Relaxed structures: P213 PtAl(111) on Fm-3m Cu(111)

1 cell of PtAl(111) on 7 of Cu(111), with [01-1] along [2-31]; the film is strained by −3.0% and −3.0% in the plane and +3.2% along its normal. The learned potential PET-MAD placed the film on the substrate, for up to three pairs of terminations. DFT then relaxed up to 6 Å on each side of the interface, with the rest of the substrate held and the rest of the film rigid, and the same atoms of each slab alone.

The interface (20 Al, 42 Cu and 20 Pt atoms), relaxed in r2SCAN+rVV10:
82
Lattice="-1.262 6.5574 0 -5.0479 -4.3716 0 0 0 40.32" pbc="T T F"
Cu -5.047 -1.462 7.418
Cu -2.523 -1.462 7.418
Cu -3.785 0.724 7.418
Cu -1.261 0.724 7.418
Cu -5.047 2.91 7.418
Cu -2.523 2.91 7.418
Cu -1.261 5.095 7.418
Cu -5.048 -2.92 9.446
Cu -3.786 -0.734 9.446
Cu -1.262 -0.734 9.446
Cu -5.048 1.452 9.446
Cu -2.524 1.452 9.446
Cu -3.786 3.638 9.446
Cu -1.262 3.638 9.446
Cu -3.781 -2.184 11.478
Cu -5.043 0.002 11.478
Cu -2.519 0.002 11.478
Cu -6.305 2.188 11.478
Cu -3.781 2.188 11.478
Cu -1.257 2.188 11.478
Cu -2.519 4.374 11.478
Cu -5.037 -1.471 13.522
Cu -2.524 -1.453 13.518
Cu -3.787 0.745 13.534
Cu -1.281 0.735 13.524
Cu -5.058 2.911 13.536
Cu -2.511 2.936 13.523
Cu -1.251 5.1 13.536
Cu -1.25 -0.735 15.55
Cu -3.788 3.64 15.549
Cu -5.104 -2.96 15.586
Cu -3.78 -0.717 15.553
Cu -5.043 1.456 15.638
Cu -2.528 1.535 15.579
Cu -1.184 3.612 15.582
Cu -3.891 -2.22 17.484
Cu -2.484 0.132 17.484
Cu -2.417 4.29 17.486
Cu -4.975 -0.029 17.729
Cu -0.046 -0.029 17.724
Cu -3.778 2.256 17.72
Cu -1.249 2.192 18.541
Al -2.508 -1.446 19.264
Pt -3.952 -3.408 19.839
Pt -3.483 0.789 19.843
Pt -1.349 4.843 19.841
Al -4.87 -1.261 20.737
Al -1.168 0.511 20.741
Al -2.747 2.978 20.739
Pt -2.508 -1.441 21.771
Al -5.035 1.474 21.855
Pt -1.329 3.867 22.75
Pt -4.813 -2.933 22.75
Pt -2.652 1.3 22.75
Al -4.014 -0.67 23.699
Al -1.091 -0.524 23.699
Al -3.688 3.431 23.699
Pt -5.034 1.475 24.573
Al -1.249 2.204 24.779
Pt -3.915 -2.351 25.669
Pt -2.599 0.233 25.67
Pt -2.282 4.358 25.67
Al -4.955 -0.205 26.584
Al -0.217 0.059 26.585
Al -3.622 2.382 26.585
Pt -1.249 2.203 27.485
Al -2.511 -1.439 27.679
Pt -3.551 0.724 28.561
Pt -5.128 3.137 28.562
Pt -1.382 4.937 28.563
Al -4.898 -1.266 29.481
Al -1.169 0.539 29.481
Al -2.732 2.965 29.481
Pt -2.512 -1.439 30.321
Al -5.035 1.475 30.544
Pt -4.797 -2.841 31.487
Pt -2.584 1.242 31.485
Pt -1.415 3.845 31.484
Al -4.043 -0.654 32.362
Al -1.069 -0.502 32.37
Al -3.684 3.402 32.37
Pt -5.034 1.475 32.972

The strained slab of P213 PtAl(111) alone (20 Al and 20 Pt atoms), relaxed in r2SCAN+rVV10:
40
Lattice="-1.262 6.5574 0 -5.0479 -4.3716 0 0 0 26.88" pbc="T T F"
Al -2.509 -1.433 6.534
Pt -3.569 0.718 7.297
Pt -5.101 3.127 7.288
Pt -1.379 4.967 7.292
Al -4.891 -1.285 8.044
Al -1.184 0.559 8.039
Al -2.705 2.981 8.042
Pt -2.5 -1.437 9.147
Al -5.035 1.476 9.281
Pt -4.823 -2.925 10.124
Pt -2.639 1.309 10.125
Pt -1.325 3.855 10.12
Al -4.006 -0.668 11.069
Al -1.09 -0.523 11.074
Al -3.686 3.438 11.074
Pt -5.03 1.477 11.956
Al -1.247 2.209 12.154
Pt -3.913 -2.346 13.045
Pt -2.597 0.238 13.045
Pt -2.28 4.363 13.046
Al -4.954 -0.2 13.96
Al -0.216 0.064 13.96
Al -3.62 2.386 13.96
Pt -1.248 2.208 14.861
Al -2.509 -1.434 15.055
Pt -3.55 0.729 15.937
Pt -5.126 3.142 15.938
Pt -1.38 4.942 15.938
Al -4.896 -1.261 16.856
Al -1.167 0.544 16.857
Al -2.73 2.97 16.857
Pt -2.51 -1.434 17.697
Al -5.034 1.48 17.919
Pt -4.796 -2.837 18.862
Pt -2.582 1.247 18.86
Pt -1.414 3.85 18.86
Al -4.041 -0.649 19.738
Al -1.067 -0.497 19.745
Al -3.682 3.407 19.746
Pt -5.032 1.48 20.348

The interface (20 Al, 42 Cu and 20 Pt atoms), relaxed in r2SCAN+rVV10:
82
Lattice="-1.262 6.5574 0 -5.0479 -4.3716 0 0 0 38.4" pbc="T T F"
Cu -5.047 -1.462 6.608
Cu -2.523 -1.462 6.608
Cu -3.785 0.724 6.608
Cu -1.261 0.724 6.608
Cu -5.047 2.91 6.608
Cu -2.523 2.91 6.608
Cu -1.261 5.095 6.608
Cu -5.048 -2.92 8.635
Cu -3.786 -0.734 8.635
Cu -1.262 -0.734 8.635
Cu -5.048 1.452 8.635
Cu -2.524 1.452 8.635
Cu -3.786 3.638 8.635
Cu -1.262 3.638 8.635
Cu -3.781 -2.184 10.668
Cu -5.043 0.002 10.668
Cu -2.519 0.002 10.668
Cu -6.305 2.188 10.668
Cu -3.781 2.188 10.668
Cu -1.257 2.188 10.668
Cu -2.519 4.374 10.668
Cu -2.57 -1.486 12.717
Cu -5.055 -1.399 12.721
Cu -3.737 0.708 12.714
Cu -1.254 0.746 12.699
Cu -5.041 2.902 12.699
Cu -1.281 5.104 12.699
Cu -2.527 2.917 12.781
Cu -4.954 1.375 14.65
Cu -5.03 -2.797 14.654
Cu -1.374 -0.77 14.652
Cu -2.474 1.429 14.842
Cu -3.841 3.61 14.847
Cu -1.27 3.698 14.844
Cu -3.787 -0.731 15.006
Cu -6.302 2.184 16.299
Cu -3.842 2.112 16.822
Cu -1.168 2.168 16.83
Cu -2.562 4.467 16.824
Cu -3.762 -2.244 17.168
Cu -5.113 0.009 17.156
Cu -2.496 0.05 17.156
Pt -0.024 0.008 18.625
Al -2.533 2.925 18.716
Pt -5.18 -1.629 19.357
Pt -2.318 -1.461 19.364
Pt -3.894 0.935 19.353
Al -1.547 0.788 20.381
Al -4.89 3.135 20.376
Al -1.175 4.854 20.379
Pt -2.539 2.93 21.311
Al -3.802 -0.714 21.421
Pt -5.142 -2.683 22.35
Pt -1.427 -0.889 22.349
Pt -4.839 1.43 22.35
Al -2.46 1.248 23.284
Al -4.037 3.699 23.283
Al -1.126 3.839 23.286
Pt -3.803 -0.714 24.175
Al -0.017 0.015 24.369
Pt -3.945 2.017 25.26
Pt -1.05 2.169 25.261
Pt -2.628 4.601 25.26
Al -3.723 -2.394 26.175
Al -5.295 0.056 26.175
Al -2.39 0.193 26.175
Pt -0.017 0.016 27.066
Al -2.541 2.928 27.267
Pt -5.186 -1.625 28.157
Pt -2.323 -1.455 28.155
Pt -3.901 0.939 28.155
Al -1.499 0.766 29.072
Al -4.935 3.107 29.071
Al -1.19 4.912 29.071
Pt -2.541 2.929 29.855
Al -3.804 -0.713 30.251
Pt -5.207 -2.687 31.131
Pt -1.39 -0.943 31.129
Pt -4.812 1.488 31.132
Al -4.102 3.786 31.847
Al -2.502 1.148 31.854
Al -1.023 3.855 31.852

The strained slab of P213 PtAl(111) alone (20 Al and 20 Pt atoms), relaxed in r2SCAN+rVV10:
40
Lattice="-1.262 6.5574 0 -5.0479 -4.3716 0 0 0 26.88" pbc="T T F"
Pt -0.032 0.019 6.792
Al -2.555 2.931 6.889
Pt -5.231 -1.593 7.645
Pt -2.35 -1.494 7.625
Pt -3.873 0.948 7.631
Al -1.546 0.785 8.542
Al -4.909 3.127 8.539
Al -1.205 4.88 8.539
Pt -2.544 2.929 9.543
Al -3.812 -0.716 9.652
Pt -5.155 -2.697 10.54
Pt -1.425 -0.888 10.544
Pt -4.855 1.439 10.544
Al -2.468 1.245 11.495
Al -4.048 3.704 11.489
Al -1.131 3.84 11.494
Pt -3.813 -0.711 12.381
Al -0.027 0.018 12.575
Pt -3.955 2.02 13.466
Pt -1.06 2.172 13.466
Pt -2.639 4.604 13.466
Al -3.734 -2.391 14.381
Al -5.305 0.059 14.381
Al -2.4 0.195 14.381
Pt -0.028 0.019 15.272
Al -2.551 2.93 15.473
Pt -5.196 -1.622 16.362
Pt -2.334 -1.453 16.36
Pt -3.912 0.942 16.36
Al -1.51 0.769 17.278
Al -4.946 3.11 17.277
Al -1.2 4.914 17.277
Pt -2.551 2.932 18.06
Al -3.814 -0.71 18.456
Pt -5.217 -2.684 19.336
Pt -1.4 -0.94 19.335
Pt -4.822 1.49 19.338
Al -2.512 1.151 20.06
Al -4.112 3.789 20.053
Al -1.034 3.858 20.058

The interface (20 Al, 42 Cu and 20 Pt atoms), relaxed in r2SCAN+rVV10:
82
Lattice="-1.262 6.5574 0 -5.0479 -4.3716 0 0 0 40.32" pbc="T T F"
Cu -5.047 -1.462 7.389
Cu -2.523 -1.462 7.389
Cu -3.785 0.724 7.389
Cu -1.261 0.724 7.389
Cu -5.047 2.91 7.389
Cu -2.523 2.91 7.389
Cu -1.261 5.095 7.389
Cu -5.048 -2.92 9.416
Cu -3.786 -0.734 9.416
Cu -1.262 -0.734 9.416
Cu -5.048 1.452 9.416
Cu -2.524 1.452 9.416
Cu -3.786 3.638 9.416
Cu -1.262 3.638 9.416
Cu -3.781 -2.184 11.449
Cu -5.043 0.002 11.449
Cu -2.519 0.002 11.449
Cu -6.305 2.188 11.449
Cu -3.781 2.188 11.449
Cu -1.257 2.188 11.449
Cu -2.519 4.374 11.449
Cu -5.045 -1.453 13.511
Cu -2.526 -1.464 13.512
Cu -3.78 0.716 13.492
Cu -1.255 0.744 13.493
Cu -5.054 2.919 13.512
Cu -2.544 2.916 13.496
Cu -1.264 5.102 13.481
Cu -1.253 -0.712 15.512
Cu -5.031 1.436 15.51
Cu -2.521 1.451 15.535
Cu -1.285 3.635 15.51
Cu -5.032 -2.888 15.594
Cu -3.765 -0.76 15.593
Cu -3.819 3.635 15.598
Cu -5.093 -0.051 17.512
Cu -6.239 2.162 17.511
Cu -2.534 4.431 17.519
Cu -2.481 -0.02 17.587
Cu -3.815 2.152 17.593
Cu -1.269 2.223 17.588
Cu -3.782 -2.192 18.117
Pt -0.973 0.741 19.65
Pt -3.905 0.45 19.654
Pt -2.68 3.137 19.658
Al -5.3 -1.405 20.375
Al -2.328 -1.28 20.373
Al -4.974 2.642 20.365
Pt -1.254 5.088 21.313
Al -2.52 1.443 21.595
Pt -5.163 -3.115 22.421
Pt -3.88 -0.544 22.421
Pt -3.559 3.618 22.42
Al -1.481 -0.698 23.32
Al -4.889 1.617 23.322
Al -1.182 3.411 23.322
Pt -2.516 1.444 24.244
Al -3.782 -2.199 24.426
Pt -4.813 -0.045 25.312
Pt -0.082 0.201 25.311
Pt -2.66 4.175 25.311
Al -2.439 -0.236 26.226
Al -4.011 2.214 26.227
Al -1.105 2.35 26.226
Pt -3.781 -2.2 27.127
Al -1.256 5.087 27.321
Pt -3.913 0.531 28.21
Pt -1.031 0.694 28.211
Pt -2.614 3.108 28.212
Al -5.271 -1.438 29.106
Al -2.378 -1.291 29.107
Al -4.958 2.688 29.109
Pt -1.257 5.088 29.954
Al -2.519 1.444 30.21
Pt -5.138 -3.169 31.128
Pt -3.946 -0.535 31.121
Pt -3.526 3.671 31.129
Al -1.47 -0.675 32.036
Al -4.882 1.596 32.042
Al -1.21 3.415 32.045
Pt -2.521 1.441 32.681
Al -3.787 -2.187 33.006

The strained slab of P213 PtAl(111) alone (20 Al and 20 Pt atoms), relaxed in r2SCAN+rVV10:
40
Lattice="-1.262 6.5574 0 -5.0479 -4.3716 0 0 0 26.88" pbc="T T F"
Pt -3.834 0.524 6.798
Pt -1.075 0.77 6.794
Pt -2.665 3.039 6.806
Al -5.25 -1.386 7.388
Al -2.35 -1.337 7.383
Al -5.022 2.683 7.385
Pt -1.265 5.088 8.328
Al -2.522 1.44 8.694
Pt -5.154 -3.108 9.53
Pt -3.884 -0.559 9.536
Pt -3.577 3.623 9.539
Al -1.47 -0.704 10.389
Al -4.909 1.605 10.389
Al -1.189 3.423 10.386
Pt -2.523 1.441 11.313
Al -3.789 -2.2 11.522
Pt -4.821 -0.046 12.397
Pt -0.09 0.2 12.396
Pt -2.668 4.174 12.396
Al -2.447 -0.237 13.311
Al -4.018 2.212 13.312
Al -1.113 2.349 13.311
Pt -3.789 -2.201 14.212
Al -1.264 5.086 14.406
Pt -3.921 0.529 15.296
Pt -1.039 0.693 15.296
Pt -2.622 3.107 15.298
Al -5.279 -1.44 16.192
Al -2.386 -1.292 16.192
Al -4.965 2.686 16.194
Pt -1.265 5.087 17.039
Al -2.527 1.443 17.295
Pt -5.146 -3.17 18.213
Pt -3.954 -0.537 18.206
Pt -3.534 3.67 18.214
Al -1.478 -0.677 19.121
Al -4.89 1.595 19.127
Al -1.217 3.413 19.13
Pt -2.528 1.44 19.766
Al -3.794 -2.189 20.091
